Relaxed structures from a DFT study of atomic S adsorbed on bare Rh(111)

They can include metastable forms and reference structures, such as a clean host or a free molecule. Learned potentials proposed many of the starting structures, and made any amorphous part.

A slab (Rh64S), relaxed in rev-vdW-DF2 with the first 32 atoms held:
65
Lattice="10.7806 0 0 -5.3903 9.3363 0 0 0 23.1426" pbc="T T F"
Rh 0 1.556 5.031
Rh 2.696 1.556 5.031
Rh 5.39 1.556 5.031
Rh 8.086 1.556 5.031
Rh -1.347 3.89 5.031
Rh 1.347 3.89 5.031
Rh 4.043 3.89 5.031
Rh 6.737 3.89 5.031
Rh -2.696 6.224 5.031
Rh 0 6.224 5.031
Rh 2.696 6.224 5.031
Rh 5.39 6.224 5.031
Rh -4.043 8.559 5.031
Rh -1.347 8.559 5.031
Rh 1.347 8.559 5.031
Rh 4.043 8.559 5.031
Rh 1.347 0.778 7.232
Rh 4.043 0.778 7.232
Rh 6.737 0.778 7.232
Rh 9.433 0.778 7.232
Rh 0 3.112 7.232
Rh 2.696 3.112 7.232
Rh 5.39 3.112 7.232
Rh 8.086 3.112 7.232
Rh -1.347 5.447 7.232
Rh 1.347 5.447 7.232
Rh 4.043 5.447 7.232
Rh 6.738 5.447 7.232
Rh -2.696 7.78 7.232
Rh 0 7.78 7.232
Rh 2.696 7.78 7.232
Rh 5.39 7.78 7.232
Rh 2.692 0.007 9.398
Rh 5.386 0.005 9.4
Rh 8.077 0.006 9.397
Rh 10.775 0.004 9.393
Rh 1.347 2.336 9.396
Rh 4.044 2.341 9.405
Rh 6.726 2.341 9.403
Rh 9.423 2.338 9.397
Rh -0.004 4.673 9.397
Rh 2.693 4.67 9.397
Rh 5.385 4.663 9.405
Rh 8.078 4.669 9.4
Rh -1.352 7.005 9.396
Rh 1.342 7.004 9.397
Rh 4.041 7.001 9.396
Rh 6.731 7.001 9.398
Rh 2.649 1.54 11.568
Rh 5.389 1.524 11.644
Rh 8.118 1.537 11.569
Rh -0.006 1.563 11.559
Rh -1.354 3.897 11.56
Rh 1.339 3.895 11.56
Rh 3.997 3.917 11.649
Rh 6.765 3.907 11.643
Rh -2.701 6.227 11.558
Rh -0.007 6.229 11.564
Rh 2.687 6.229 11.56
Rh 5.381 6.272 11.568
Rh -4.045 8.559 11.56
Rh -1.352 8.562 11.558
Rh 1.338 8.562 11.56
Rh 4.034 8.56 11.559
S 5.374 3.122 13.244

A slab (Rh64S), relaxed in vdW-DF2 with the first 32 atoms held:
65
Lattice="11.1738 0 0 -5.5869 9.6768 0 0 0 23.9867" pbc="T T F"
Rh 0 1.612 5.214
Rh 2.794 1.612 5.214
Rh 5.587 1.612 5.214
Rh 8.381 1.612 5.214
Rh -1.396 4.032 5.214
Rh 1.396 4.032 5.214
Rh 4.19 4.032 5.214
Rh 6.983 4.032 5.214
Rh -2.794 6.451 5.214
Rh 0 6.451 5.214
Rh 2.794 6.451 5.214
Rh 5.587 6.451 5.214
Rh -4.19 8.871 5.214
Rh -1.396 8.871 5.214
Rh 1.396 8.871 5.214
Rh 4.19 8.871 5.214
Rh 1.396 0.806 7.495
Rh 4.19 0.806 7.495
Rh 6.983 0.806 7.495
Rh 9.777 0.806 7.495
Rh 0 3.226 7.495
Rh 2.794 3.226 7.495
Rh 5.587 3.226 7.495
Rh 8.381 3.226 7.495
Rh -1.396 5.645 7.495
Rh 1.396 5.645 7.495
Rh 4.19 5.645 7.495
Rh 6.983 5.645 7.495
Rh -2.794 8.064 7.495
Rh 0 8.064 7.495
Rh 2.794 8.064 7.495
Rh 5.587 8.064 7.495
Rh 2.791 0.008 9.735
Rh 5.58 0.009 9.744
Rh 8.368 0.007 9.734
Rh 11.166 0.005 9.729
Rh 1.397 2.423 9.732
Rh 4.192 2.428 9.745
Rh 6.968 2.428 9.742
Rh 9.765 2.426 9.734
Rh -0.005 4.844 9.736
Rh 2.793 4.838 9.739
Rh 5.58 4.832 9.745
Rh 8.368 4.839 9.744
Rh -1.401 7.26 9.733
Rh 1.389 7.26 9.736
Rh 4.187 7.255 9.732
Rh 6.976 7.255 9.735
Rh -0.008 1.622 11.975
Rh 2.733 1.592 11.982
Rh 8.423 1.588 11.982
Rh -1.408 4.039 11.981
Rh 1.388 4.037 11.979
Rh -2.804 6.453 11.977
Rh -0.009 6.457 11.981
Rh 2.785 6.456 11.979
Rh 5.574 6.514 11.982
Rh -4.194 8.872 11.976
Rh -1.402 8.878 11.977
Rh 1.384 8.877 11.981
Rh 4.179 8.872 11.975
Rh 5.585 1.568 12.09
Rh 4.129 4.068 12.099
Rh 7.021 4.055 12.089
S 5.569 3.237 13.696

A slab (Rh64S), relaxed in RPBE with the first 32 atoms held:
65
Lattice="10.8985 0 0 -5.4492 9.4384 0 0 0 23.3956" pbc="T T F"
Rh 0 1.573 5.086
Rh 2.725 1.573 5.086
Rh 5.449 1.573 5.086
Rh 8.174 1.573 5.086
Rh -1.362 3.933 5.086
Rh 1.362 3.933 5.086
Rh 4.087 3.933 5.086
Rh 6.811 3.933 5.086
Rh -2.725 6.292 5.086
Rh 0 6.292 5.086
Rh 2.725 6.292 5.086
Rh 5.449 6.292 5.086
Rh -4.087 8.652 5.086
Rh -1.362 8.652 5.086
Rh 1.362 8.652 5.086
Rh 4.087 8.652 5.086
Rh 1.362 0.786 7.311
Rh 4.087 0.786 7.311
Rh 6.811 0.786 7.311
Rh 9.536 0.786 7.311
Rh 0 3.146 7.311
Rh 2.725 3.146 7.311
Rh 5.449 3.146 7.311
Rh 8.174 3.146 7.311
Rh -1.362 5.506 7.311
Rh 1.362 5.506 7.311
Rh 4.087 5.506 7.311
Rh 6.811 5.506 7.311
Rh -2.725 7.865 7.311
Rh 0 7.865 7.311
Rh 2.725 7.865 7.311
Rh 5.449 7.865 7.311
Rh 2.722 0.008 9.497
Rh 5.444 0.006 9.501
Rh 8.164 0.007 9.496
Rh 10.891 0.004 9.492
Rh 1.362 2.362 9.495
Rh 4.088 2.367 9.504
Rh 6.798 2.367 9.502
Rh 9.525 2.365 9.496
Rh -0.005 4.724 9.497
Rh 2.722 4.721 9.498
Rh 5.443 4.714 9.504
Rh 8.165 4.72 9.501
Rh -1.367 7.082 9.495
Rh 1.356 7.081 9.497
Rh 4.085 7.078 9.495
Rh 6.804 7.077 9.497
Rh -0.008 1.581 11.679
Rh 2.673 1.556 11.688
Rh 8.209 1.553 11.689
Rh -1.372 3.94 11.682
Rh 1.353 3.938 11.681
Rh -2.733 6.295 11.679
Rh -0.009 6.297 11.685
Rh 2.715 6.297 11.681
Rh 5.438 6.345 11.688
Rh -4.09 8.653 11.68
Rh -1.368 8.657 11.679
Rh 1.351 8.657 11.682
Rh 4.077 8.655 11.679
Rh 5.447 1.542 11.778
Rh 6.837 3.95 11.777
Rh 4.04 3.96 11.783
S 5.432 3.157 13.372
